TiSeN2S (I-4m2)

This crystal was modelled from ZrSeN2S (I-4m2; itself a randomly generated crystal) by replacing Zr by Ti.

We optimised the atoms and lattice with plane-wave PBEsol in GPAW, keeping the symmetry. For comparison we relaxed it with the machine-learned potential PET-MAD-S 1.6.

Computing times, on virtual CPUs of a shared server
Method | k-points | One run
PBEsol (GPAW) | 11×11×11 | 2.5 min on 8 CPUs
PET-MAD-S 1.6 | n/a | under 1 s on 1 CPU
One run is the wall time to compute the 5-atom cell from scratch, at fixed geometry with those k-points, plus any analysis of its bands, orbitals and charges, which differs between methods.

A machine-learned potential finds that this structure, once disturbed, distorts and gains at least 66 meV per atom. The formation energy's elemental references include the S8 molecule. The density of states is a broadened average over interpolated bands, and can be 20% or more from the value at the Fermi level itself.

The crystal is tetragonal, I-4m2 (No. 119), with a = 3.514 Å, c = 11.407 Å. Its sites are N 4e (0, 0, 0.3256); S 2a (0, 0, 0); Se 2b (0, 0, 1/2); Ti 2c (0, 1/2, 1/4).

Property | Method and value
Formation energy (eV/atom) | PBEsol gives −0.041, PET-MAD-S 1.6 gives −0.034
Volume per atom (Å³) | PBEsol gives 14.09, PET-MAD-S 1.6 gives 14.39
Density of states at E_F (states/eV per atom) | PBEsol gives 0.61

It has no band gap in PBEsol.

At 0 K, PET-MAD-S 1.6 finds it unstable, with imaginary vibration at the zone centre (down to 184i cm⁻¹).